Relaxed structures from a DFT study of an N dangling bond (backed by three Ga) near the interface of SiO2 on GaN(1-100)

They can include metastable forms and reference structures, such as a clean host or a free molecule. Learned potentials proposed many of the starting structures, and made any amorphous part.

A periodic cell (Ga80H3N80O70Si35, charge +1), relaxed in HSE06:
268
Lattice="12.7344 0 0 0 10.3688 0 -0.7418 0.9081 25.2844" pbc="T T T"
N 10.896 4.699 0.425
Ga 10.908 2.727 0.596
N 4.577 4.835 0.636
Ga 1.395 8.043 0.603
N 1.465 10.034 0.61
Ga 1.407 2.793 0.69
N 7.716 4.608 0.706
N 1.399 4.745 0.676
Ga 10.939 7.934 0.653
Ga 7.739 8.018 0.716
N 10.855 9.887 0.653
Ga 4.595 2.879 0.805
Ga 4.55 8.054 0.806
N 4.623 10.008 0.837
Ga 7.734 2.696 0.941
N 7.699 9.983 0.914
Ga 12.523 0.236 1.496
Ga 9.342 5.359 1.542
Ga 12.484 5.423 1.47
N 12.513 2.186 1.58
Ga 2.971 5.479 1.594
N 9.346 7.309 1.631
N 12.553 7.375 1.593
Ga 9.352 0.211 1.721
Ga 2.987 0.28 1.693
N 2.985 2.23 1.692
N 9.406 2.154 1.73
Ga 6.173 5.422 1.65
N 2.921 7.42 1.678
N 6.161 7.367 1.692
Ga 6.147 0.266 1.838
N 6.116 2.204 1.839
Ga 12.513 2.825 3.414
N 2.974 4.81 3.44
N 9.35 4.775 3.422
N 12.507 4.786 3.354
Ga 12.535 8.007 3.423
N 12.53 9.972 3.38
Ga 9.374 2.824 3.52
Ga 2.969 2.856 3.505
N 6.155 4.802 3.498
Ga 2.942 8.024 3.502
Ga 6.158 7.999 3.527
Ga 9.354 7.971 3.467
N 9.354 9.929 3.529
N 2.968 9.982 3.507
Ga 6.152 2.855 3.608
N 6.151 9.948 3.616
Ga 1.353 5.43 4.338
Ga 10.948 5.42 4.344
Ga 1.354 0.25 4.37
Ga 10.966 0.223 4.378
N 1.358 2.206 4.384
N 10.963 2.181 4.413
Ga 4.549 5.444 4.4
Ga 7.772 5.422 4.388
N 1.357 7.381 4.417
N 4.541 7.389 4.429
N 7.765 7.367 4.423
N 10.959 7.37 4.391
Ga 4.542 0.247 4.457
Ga 7.773 0.228 4.451
N 4.542 2.202 4.464
N 7.777 2.187 4.452
Ga 1.367 2.841 6.216
Ga 10.944 2.835 6.233
N 1.365 4.794 6.194
N 4.559 4.798 6.242
N 7.762 4.788 6.235
N 10.938 4.788 6.202
Ga 1.371 8.018 6.249
Ga 10.957 8.008 6.232
N 1.369 9.976 6.217
N 10.952 9.964 6.226
Ga 4.549 2.848 6.275
Ga 7.768 2.837 6.27
Ga 4.545 8.018 6.268
Ga 7.759 8.01 6.258
N 4.547 9.97 6.28
N 7.761 9.963 6.279
N 2.951 2.198 7.149
Ga 2.95 5.436 7.138
Ga 6.165 5.432 7.149
Ga 12.519 5.431 7.143
N 6.167 2.195 7.167
N 9.358 2.193 7.179
N 12.52 2.191 7.154
Ga 9.358 5.423 7.151
N -0.199 7.382 7.203
N 2.952 7.388 7.203
N 6.149 7.381 7.168
N 9.366 7.375 7.157
Ga -0.205 10.605 7.155
Ga 2.947 10.612 7.161
Ga 6.154 10.607 7.159
Ga 9.367 10.604 7.154
Ga -0.207 2.846 8.974
Ga 2.959 2.842 8.969
Ga 9.345 2.84 9.016
Ga 6.147 2.853 8.991
N -0.219 4.796 8.988
N 2.953 4.798 8.971
N 6.167 4.798 8.992
N 9.352 4.786 8.997
Ga 6.14 8.012 9.008
Ga 9.371 8.013 8.988
N -0.204 9.965 8.991
N 2.956 9.972 8.992
N 6.145 9.966 8.986
N 9.354 9.971 8.988
Ga -0.179 8.014 9.056
Ga 2.954 8.024 9.058
N 1.371 2.179 9.858
N 4.563 2.187 9.866
N 7.74 2.207 9.928
N 10.939 2.195 9.912
Ga 4.554 5.444 9.877
Ga 7.767 5.407 9.935
Ga 10.931 5.415 9.948
Ga 1.37 5.458 9.909
N 7.763 7.36 9.858
N 10.953 7.368 9.949
Ga 1.379 10.583 9.934
Ga 4.548 10.596 9.905
Ga 7.743 10.62 9.871
Ga 10.946 10.603 9.91
N 4.548 7.393 9.979
N 1.399 7.402 10.078
Ga 1.372 2.873 11.638
Ga 7.771 8.021 11.649
Ga 4.549 2.848 11.67
N 1.358 4.833 11.714
N 4.557 4.802 11.677
N 10.952 9.944 11.72
N 4.53 9.957 11.723
N 7.713 9.971 11.663
Ga 7.691 2.849 11.827
Ga 10.95 2.86 11.778
N 7.778 4.782 11.796
N 10.908 4.8 11.798
Ga 4.571 8.019 11.847
Ga 10.959 7.993 11.778
N 1.387 9.93 11.758
Ga 1.41 8.008 12.019
N 9.329 2.104 12.427
N 2.945 2.221 12.511
N -0.169 2.143 12.602
N 6.246 7.33 12.607
N 9.319 7.414 12.643
Ga 9.328 10.582 12.594
N 6.086 2.136 12.721
Ga 2.979 5.41 12.656
Ga 6.136 5.377 12.661
Ga -0.202 10.544 12.692
Ga 6.131 10.543 12.666
Ga 2.96 10.618 12.7
Ga -0.211 5.369 12.756
Ga 9.343 5.428 12.821
N -0.244 7.321 12.907
N 3.097 7.367 13.096
O 2.877 4.438 14.148
Si 0.029 2.752 14.244
Si 2.886 2.856 14.157
O -0.185 4.331 14.243
O 5.98 4.394 14.176
Si 9.21 8.169 14.249
O 6.087 9.531 14.178
O 9.137 9.765 14.167
H 2.899 10.262 14.191
Si 5.749 2.827 14.339
Si 6.366 7.963 14.255
O -0.215 9.611 14.258
Si 12.15 8.079 14.517
O 9.484 5.088 14.597
O 1.502 2.282 14.761
O 4.261 2.337 14.802
O 5.203 7.073 14.934
Si 3.627 7.481 14.886
O 7.822 7.6 14.884
O 10.603 7.777 14.932
O 11.653 1.914 15.049
O 6.635 2.136 15.457
O 3.685 8.92 15.669
O 2.84 6.447 15.831
O 0.155 7.385 15.758
Si 9.364 4.713 16.158
O 7.903 4.122 16.46
Si 11.366 2.295 16.591
O 10.4 3.554 16.585
Si 7.271 2.704 16.825
O 8.244 1.483 17.145
O 0.036 2.709 17.257
O 9.586 5.866 17.265
Si 3.89 9.165 17.283
O 10.77 1.036 17.398
Si 0.089 7.582 17.381
Si 2.778 6.411 17.466
O 0.39 9.155 17.587
O 2.781 10.288 17.636
O 1.24 6.582 17.924
O 3.626 7.704 17.943
O 5.275 9.63 18
O 6.326 2.99 18.084
O 3.413 5.094 18.139
Si 9.362 1.08 18.194
O 11.471 7.276 18.18
Si 1.435 9.982 18.484
Si 10.107 6.539 18.632
Si 0.438 2.5 18.806
O 9.036 10.026 18.797
O 0.812 0.96 19.067
O 1.655 3.453 19.113
O 8.937 7.519 19.147
O 9.423 2.236 19.326
Si 3.107 4.033 19.334
O 4.168 2.832 19.382
Si 5.749 2.576 19.525
Si 5.628 9.861 19.595
O 1.848 9.001 19.673
O 6.045 1.031 19.824
O 11.956 2.938 19.752
Si 8.553 8.912 19.84
O 10.432 5.611 19.942
O 6.939 8.998 20.04
Si 10.605 2.396 20.423
O 4.313 9.583 20.52
O 6.393 3.418 20.757
O 3.124 4.702 20.795
Si 2.923 8.791 20.838
O 3.334 7.254 20.933
O 10.901 0.918 20.967
O 8.169 5.327 21.17
O 5.485 5.821 21.233
O 9.421 9.112 21.211
Si 9.768 5.079 21.327
O 10.101 3.5 21.482
Si 6.696 4.788 21.549
Si 3.887 5.895 21.526
O 12.057 8.992 21.782
Si 10.713 9.916 21.791
O 2.061 9.169 22.141
O 10.344 5.756 22.719
Si 0.583 9.295 22.789
O 3.498 5.79 23.108
O 0.312 10.877 23.128
O 6.707 4.686 23.177
O 10.523 10.419 23.312
O 8.212 11.033 23.843
O 2.63 0.89 23.86
O 5.429 11.064 23.903
O 8.274 6.617 23.971
Si 9.881 6.462 24.107
O 5.637 6.827 24.152
O 0.559 8.435 24.154
Si 9.747 1.029 24.289
Si 1.097 1.289 24.267
Si 6.904 5.858 24.257
O 10.088 2.591 24.377
O 0.793 2.85 24.378
Si 4.044 6.619 24.368
O 10.453 7.914 24.385
Si 4.032 1.298 24.509
O 3.477 8.093 24.531
H 7.047 8.73 24.479
Si 6.86 1.165 24.551
O 4.083 2.889 24.557
O 6.952 2.736 24.669
H 0.689 5.986 24.995

A periodic cell (Ga160H7N160O140Si70, net moment 1 μB), relaxed in HSE06:
537
Lattice="12.7344 10.3688 0 -12.7344 10.3688 0 -0.7418 0.9081 25.2844" pbc="T T T"
N -1.839 4.703 0.422
N -1.839 15.072 0.424
Ga -1.829 2.729 0.599
N 4.574 4.836 0.636
Ga 1.393 8.046 0.609
N -11.271 10.037 0.608
N 1.463 10.037 0.608
Ga -1.829 13.098 0.6
N 4.575 15.205 0.635
Ga 1.394 18.415 0.608
Ga 1.405 2.795 0.694
N -5.02 4.61 0.703
N 1.396 4.748 0.677
Ga -1.802 7.936 0.658
Ga -4.996 8.018 0.702
Ga 7.738 8.018 0.702
N -1.882 9.89 0.652
N 10.852 9.89 0.652
Ga 1.405 13.164 0.693
N -5.02 14.98 0.705
N 1.396 15.116 0.677
Ga -1.801 18.304 0.658
Ga -8.183 8.056 0.808
Ga 4.551 8.056 0.808
N -8.113 10.011 0.834
N 4.621 10.011 0.833
Ga -8.141 13.248 0.809
Ga 4.594 13.248 0.808
N -5.037 9.987 0.911
N 7.697 9.987 0.91
Ga -5.003 13.066 0.946
Ga 7.732 13.065 0.945
Ga -0.215 0.239 1.502
Ga -3.395 5.363 1.547
Ga -0.251 5.425 1.475
Ga -0.215 10.608 1.502
Ga -3.395 15.732 1.548
Ga -0.251 15.794 1.476
N -0.223 2.189 1.579
Ga 2.969 5.48 1.599
N -3.391 7.312 1.631
N -0.184 7.378 1.592
N -0.223 12.558 1.579
Ga 2.969 15.849 1.598
N -3.391 17.681 1.631
N -0.183 17.746 1.592
Ga -6.563 5.425 1.655
Ga 6.171 5.425 1.656
N -6.575 7.369 1.69
N 2.92 7.422 1.676
N 6.159 7.369 1.69
Ga -3.387 10.581 1.726
Ga 9.347 10.581 1.726
Ga -9.748 10.651 1.696
Ga 2.986 10.651 1.696
N -3.33 12.526 1.729
N 9.404 12.526 1.728
N -9.752 12.602 1.689
N 2.983 12.601 1.688
N 2.92 17.791 1.676
Ga -6.587 10.636 1.841
Ga 6.147 10.636 1.84
N -6.621 12.575 1.838
N 6.113 12.575 1.837
Ga -0.224 2.824 3.418
N -3.386 4.775 3.42
N -0.229 4.787 3.353
N 2.972 4.811 3.438
Ga -0.202 8.007 3.427
N -0.207 9.972 3.379
Ga -0.224 13.192 3.418
N -3.386 15.144 3.421
N -0.229 15.156 3.353
N 2.972 15.18 3.438
Ga -0.202 18.376 3.427
N -0.206 20.341 3.378
Ga -3.362 2.822 3.522
Ga 2.967 2.855 3.506
Ga -9.793 8.025 3.504
Ga -6.576 7.999 3.527
Ga -3.383 7.971 3.468
Ga 2.942 8.025 3.504
Ga 6.159 7.999 3.526
Ga 9.351 7.971 3.468
N -3.382 9.93 3.528
N 9.352 9.929 3.527
N -9.768 9.982 3.503
N 2.966 9.982 3.503
Ga -3.362 13.191 3.523
Ga 2.968 13.223 3.506
N -6.581 15.171 3.497
N 6.154 15.171 3.496
N -6.585 9.949 3.614
N 6.149 9.949 3.613
Ga -6.585 13.221 3.61
Ga 6.15 13.221 3.609
Ga -1.789 5.42 4.347
Ga 1.352 5.429 4.341
Ga -1.789 15.788 4.348
Ga 1.353 15.798 4.341
N -1.773 2.181 4.411
N 1.357 2.206 4.381
Ga -4.965 5.422 4.391
Ga 4.548 5.443 4.403
N -8.194 7.388 4.426
N -4.971 7.367 4.423
N -1.777 7.37 4.39
N 1.356 7.381 4.415
N 4.54 7.388 4.426
N 7.764 7.366 4.422
Ga -11.381 10.618 4.373
Ga -1.771 10.592 4.383
Ga 1.353 10.618 4.373
Ga 10.963 10.592 4.382
N -1.773 12.55 4.412
N -4.959 12.556 4.449
N 1.357 12.575 4.38
N 7.776 12.556 4.448
Ga -4.965 15.791 4.393
Ga 4.548 15.812 4.402
N -1.776 17.738 4.39
N 1.356 17.75 4.414
Ga -8.194 10.616 4.46
Ga -4.964 10.596 4.456
Ga 4.54 10.616 4.459
Ga 7.77 10.596 4.454
N -8.197 12.571 4.459
N 4.538 12.571 4.459
Ga -1.793 2.829 6.236
Ga 1.362 2.836 6.218
N -4.972 4.786 6.232
N -1.797 4.786 6.2
N 1.364 4.792 6.193
N 4.559 4.796 6.24
Ga -1.779 8.008 6.234
N -11.366 9.974 6.214
N -1.784 9.963 6.225
N 1.368 9.974 6.214
N 10.951 9.962 6.223
Ga -1.793 13.198 6.237
Ga 1.364 13.205 6.217
N -4.972 15.154 6.234
N -1.797 15.155 6.201
N 1.364 15.161 6.193
N 4.559 15.165 6.24
Ga -1.779 18.377 6.233
Ga -8.188 8.017 6.267
Ga -4.975 8.01 6.259
Ga 1.371 8.018 6.251
Ga 4.546 8.018 6.267
Ga 7.759 8.009 6.259
N -8.189 9.968 6.276
N -4.974 9.962 6.279
N 4.545 9.968 6.275
N 7.76 9.961 6.276
Ga -8.184 13.211 6.273
Ga -4.967 13.2 6.272
Ga 4.553 13.211 6.274
Ga 7.767 13.2 6.27
Ga 1.371 18.387 6.25
Ga -0.217 5.426 7.146
Ga 2.95 5.433 7.138
N -9.785 12.565 7.146
N 2.951 12.565 7.146
Ga -0.216 15.796 7.146
Ga 2.951 15.801 7.137
N -0.215 2.192 7.154
Ga -3.377 5.421 7.153
N -6.586 7.378 7.167
N -3.368 7.373 7.157
N -0.199 7.379 7.203
N 2.952 7.385 7.201
N 6.148 7.378 7.166
Ga -9.787 10.609 7.162
Ga -6.584 10.606 7.163
Ga -3.37 10.604 7.16
Ga -0.206 10.604 7.158
Ga 2.947 10.609 7.162
Ga 6.151 10.607 7.161
Ga 9.364 10.604 7.156
N -6.574 12.564 7.161
N -3.377 12.562 7.183
N -0.213 12.56 7.152
N 6.163 12.565 7.162
N 9.357 12.561 7.18
Ga -6.57 15.797 7.151
Ga -3.377 15.789 7.155
Ga 6.165 15.796 7.15
N -3.368 17.741 7.156
N -0.199 17.748 7.202
N 2.952 17.754 7.201
Ga -0.206 20.973 7.156
Ga -0.224 2.835 8.979
N -3.38 4.783 8.995
N -0.221 4.792 8.989
N 2.953 4.795 8.97
Ga -6.591 8.015 9.005
Ga -3.363 8.015 8.987
Ga 6.143 8.015 9.005
N -9.779 9.97 8.99
N -6.589 9.965 8.985
N -3.38 9.972 8.992
N -0.205 9.964 8.991
N 2.955 9.97 8.99
N 6.145 9.965 8.982
N 9.354 9.971 8.987
Ga -9.777 13.205 8.968
Ga -6.577 13.211 8.986
Ga -3.39 13.202 9.022
Ga -0.216 13.206 8.974
Ga 2.962 13.205 8.967
Ga 6.166 13.208 8.99
Ga 9.344 13.201 9.018
N -6.565 15.163 8.992
N -3.381 15.153 8.999
N -0.219 15.163 8.989
N 2.955 15.163 8.97
N 6.171 15.161 8.99
Ga -3.363 18.384 8.986
N -0.205 20.333 8.988
Ga -0.18 8.016 9.056
Ga 2.955 8.024 9.056
Ga -0.18 18.385 9.055
Ga 2.956 18.393 9.056
N -1.8 2.199 9.937
N 1.367 2.177 9.859
Ga -4.965 5.403 9.932
Ga -1.805 5.41 9.948
Ga 4.556 5.44 9.874
Ga 1.369 5.454 9.905
N -4.969 7.356 9.858
N -1.781 7.365 9.949
N 7.765 7.359 9.858
Ga -11.356 10.58 9.934
Ga -8.184 10.592 9.906
Ga -4.997 10.622 9.877
Ga -1.787 10.607 9.913
Ga 1.379 10.58 9.935
Ga 4.551 10.593 9.904
Ga 7.738 10.623 9.87
Ga 10.947 10.607 9.906
N 1.372 12.547 9.859
N -8.172 12.554 9.865
N -5.001 12.58 9.94
N -1.792 12.569 9.93
N 4.567 12.554 9.863
N 7.741 12.579 9.947
Ga -4.966 15.776 9.934
Ga -1.803 15.784 9.948
Ga 1.372 15.824 9.906
Ga 4.559 15.808 9.872
N -1.781 17.737 9.949
N -8.184 7.39 9.978
N 4.549 7.39 9.978
N 1.4 7.399 10.078
N 1.4 17.768 10.077
Ga 1.372 2.87 11.635
Ga -4.963 8.027 11.643
Ga 7.774 8.033 11.643
Ga 1.383 13.24 11.636
N 1.36 4.832 11.713
N 4.559 4.803 11.677
N -1.781 9.944 11.725
N -8.203 9.958 11.725
N -5.016 9.969 11.672
N 4.532 9.959 11.723
N 7.721 9.978 11.667
N 10.949 9.953 11.72
Ga -8.188 13.215 11.665
Ga 4.557 13.213 11.662
N 1.363 15.203 11.715
N 4.563 15.17 11.674
Ga -1.794 2.847 11.773
N -4.946 4.774 11.793
N -1.829 4.795 11.801
Ga -8.159 8.023 11.843
Ga -1.774 7.997 11.772
Ga 4.575 8.025 11.842
N -11.35 9.932 11.755
N 1.386 9.932 11.758
Ga -5.054 13.218 11.805
Ga -1.762 13.234 11.768
Ga 7.715 13.201 11.809
N -4.952 15.151 11.799
N -1.822 15.172 11.803
Ga -1.777 18.373 11.772
Ga 1.411 8.012 12.013
Ga 1.411 18.382 12.012
N -3.398 12.468 12.443
N -9.79 12.595 12.514
N 2.955 12.595 12.515
N -0.167 2.146 12.609
N -6.485 7.328 12.606
N 6.249 7.335 12.605
N -3.414 7.418 12.646
Ga -3.408 10.556 12.6
Ga 9.325 10.58 12.584
N -0.155 12.515 12.611
N 9.338 12.514 12.634
Ga 6.148 15.741 12.647
N -3.413 17.79 12.644
Ga -0.214 5.366 12.746
Ga 2.982 5.41 12.652
Ga -6.601 10.541 12.664
Ga -0.201 10.543 12.692
Ga 6.135 10.544 12.659
Ga -9.775 10.614 12.714
Ga 2.962 10.614 12.713
N -6.65 12.506 12.724
N 6.095 12.507 12.719
Ga -6.593 15.749 12.655
Ga 2.987 15.778 12.65
Ga -0.203 20.915 12.688
Ga -3.393 5.437 12.81
Ga -0.208 15.743 12.752
Ga -3.391 15.806 12.815
N -0.241 7.319 12.905
N -0.241 17.696 12.906
N 3.102 7.368 13.101
N 3.102 17.736 13.099
H 9.366 12.782 13.617
O 2.874 4.444 14.149
O 2.893 14.813 14.149
Si 0.034 2.76 14.24
O -0.19 4.339 14.246
Si 6.373 7.969 14.25
O -6.638 9.528 14.182
O 6.093 9.537 14.18
O -3.575 9.764 14.194
O 9.156 9.775 14.179
H -9.85 10.279 14.196
H 2.887 10.279 14.196
Si 0.045 13.13 14.243
Si -9.848 13.229 14.156
Si 2.901 13.229 14.156
O -0.176 14.709 14.246
O -6.754 14.771 14.176
O 5.991 14.771 14.174
Si -3.518 18.551 14.249
Si -6.362 7.959 14.25
Si -3.518 8.17 14.253
O -0.228 9.608 14.263
Si -6.987 13.203 14.331
Si 5.76 13.203 14.324
O -0.223 19.987 14.262
Si -0.585 8.073 14.51
Si -0.585 18.452 14.51
O -3.28 5.043 14.591
O -3.257 15.455 14.596
O 1.502 2.297 14.775
O -8.473 12.72 14.811
O 1.516 12.669 14.776
O 4.277 12.717 14.811
O -7.524 7.072 14.937
O 5.212 7.078 14.937
Si 3.636 7.482 14.881
O -4.907 7.594 14.884
O 7.828 7.607 14.884
O -2.128 7.748 14.931
Si 3.635 17.848 14.88
O -2.128 18.139 14.934
O -1.087 1.933 15.053
O -1.069 12.294 15.053
O 6.67 12.527 15.438
O -6.093 12.518 15.451
O -9.042 8.912 15.677
O 3.693 8.914 15.681
O 2.852 6.45 15.837
O 0.16 7.386 15.757
O 2.848 16.818 15.835
O 0.16 17.761 15.755
Si -3.381 4.722 16.162
Si -3.374 15.09 16.154
O -4.84 4.146 16.512
O -4.834 14.506 16.478
Si -1.371 2.308 16.595
O -2.354 3.554 16.594
Si -1.369 12.675 16.588
O -2.345 13.926 16.587
Si -5.468 13.084 16.821
Si 7.262 13.085 16.828
O -4.496 11.863 17.151
O 8.238 11.867 17.159
O 0.027 2.728 17.268
O -3.131 5.883 17.255
Si -8.839 9.159 17.283
Si 3.898 9.161 17.287
O 0.028 13.095 17.267
O -3.142 16.24 17.266
Si 0.097 7.586 17.376
O -1.965 11.415 17.397
O 10.768 11.415 17.401
Si 0.092 17.954 17.374
Si 2.786 6.415 17.467
Si 2.782 16.782 17.465
O 0.402 9.159 17.584
O -9.944 10.287 17.642
O 2.794 10.29 17.648
O 0.395 19.527 17.589
O 1.246 6.585 17.925
O 1.242 16.954 17.923
O -9.107 7.704 17.956
O 3.63 7.706 17.959
O -7.454 9.627 18.004
O 5.283 9.627 18.008
O 3.417 5.097 18.146
O 6.286 13.343 18.07
O -6.423 13.361 18.078
O 3.413 15.464 18.145
O -1.252 7.286 18.187
Si -3.372 11.462 18.192
Si 9.362 11.462 18.199
O -1.257 17.65 18.182
Si -11.293 9.984 18.483
Si 1.442 9.987 18.484
Si -2.619 6.55 18.627
Si -2.623 16.915 18.629
Si 0.438 2.505 18.811
O -3.697 10.039 18.801
O 9.035 10.041 18.806
Si 0.434 12.874 18.811
O 1.658 3.456 19.115
O -3.791 7.531 19.14
O -11.919 11.334 19.06
O 0.815 11.335 19.061
O 1.65 13.829 19.119
O -3.791 17.9 19.143
Si 3.108 4.037 19.339
O -3.31 12.616 19.326
O 9.429 12.618 19.33
Si 3.1 14.409 19.342
O -8.567 13.204 19.394
O 4.156 13.204 19.406
Si -6.985 12.95 19.523
Si 5.738 12.945 19.526
Si -7.103 9.865 19.596
Si 5.629 9.861 19.601
O 1.847 9.009 19.679
O 1.85 19.378 19.678
O -0.77 2.94 19.768
Si -4.177 8.92 19.839
Si 8.557 8.919 19.843
O -6.686 11.404 19.823
O 6.04 11.402 19.833
O -0.775 13.308 19.766
O -2.302 5.619 19.938
O -2.302 15.989 19.943
O -5.792 9.003 20.041
O 6.943 9.002 20.047
Si -2.127 2.404 20.431
Si -2.133 12.771 20.428
O -8.419 9.591 20.522
O 4.314 9.581 20.525
O -6.333 13.792 20.75
O 6.401 13.793 20.742
O 3.118 4.705 20.8
Si -9.809 8.799 20.842
Si 2.922 8.792 20.842
O 3.112 15.084 20.799
O 3.331 7.255 20.933
O 3.341 17.633 20.937
O -1.841 11.292 20.968
O 10.897 11.292 20.97
O -4.566 5.335 21.163
O 5.48 5.819 21.231
O -3.311 9.115 21.211
O 9.425 9.115 21.213
O -4.567 15.706 21.166
O 5.48 16.187 21.229
Si -2.966 5.091 21.327
Si -2.967 15.458 21.329
O -2.632 3.511 21.483
Si 3.883 5.897 21.532
O -2.639 13.878 21.482
Si -6.039 15.161 21.55
Si 6.696 15.16 21.546
Si 3.884 16.27 21.532
O -0.677 8.999 21.782
Si -2.022 9.922 21.797
O -0.674 19.368 21.782
Si -2.02 20.29 21.798
O -10.672 9.176 22.143
O 2.059 9.17 22.144
O -2.387 5.769 22.715
O -2.388 16.134 22.718
Si 0.582 9.301 22.794
Si 0.585 19.672 22.793
O 3.489 5.793 23.111
O -12.421 10.885 23.125
O 0.313 10.884 23.125
O 3.489 16.164 23.11
O -6.026 15.053 23.173
O 6.709 15.051 23.17
O -2.213 10.426 23.313
O 10.523 10.425 23.315
O -4.524 11.044 23.838
O 8.211 11.044 23.837
O -7.307 11.074 23.899
O 5.427 11.073 23.899
O -10.106 11.265 23.858
O 2.628 11.264 23.857
O -4.461 6.607 23.959
O -4.461 16.978 23.961
Si -2.856 6.465 24.11
O -7.102 6.816 24.139
O 5.632 6.817 24.141
Si -2.856 16.833 24.112
O 0.555 8.44 24.155
O 0.558 18.81 24.154
Si -5.831 5.854 24.257
Si -2.991 11.404 24.294
Si 9.744 11.403 24.294
Si -11.638 11.663 24.271
Si 1.096 11.662 24.271
Si -5.832 16.225 24.259
O -2.645 2.596 24.375
O 0.789 2.855 24.376
Si 4.041 6.619 24.373
O -2.292 7.921 24.382
O -2.646 12.965 24.375
O 0.789 13.223 24.376
Si 4.042 16.989 24.373
O -2.29 18.289 24.382
O -9.253 8.097 24.528
O 3.48 8.096 24.528
H -5.696 8.732 24.472
H 7.038 8.732 24.472
Si -8.704 11.672 24.511
Si 4.03 11.671 24.51
Si -5.875 11.539 24.554
Si 6.859 11.539 24.553
O -8.658 13.264 24.555
O 4.076 13.263 24.553
O -5.785 13.11 24.669
O 6.949 13.11 24.668
H 0.686 5.99 24.996
H 0.686 16.359 24.996
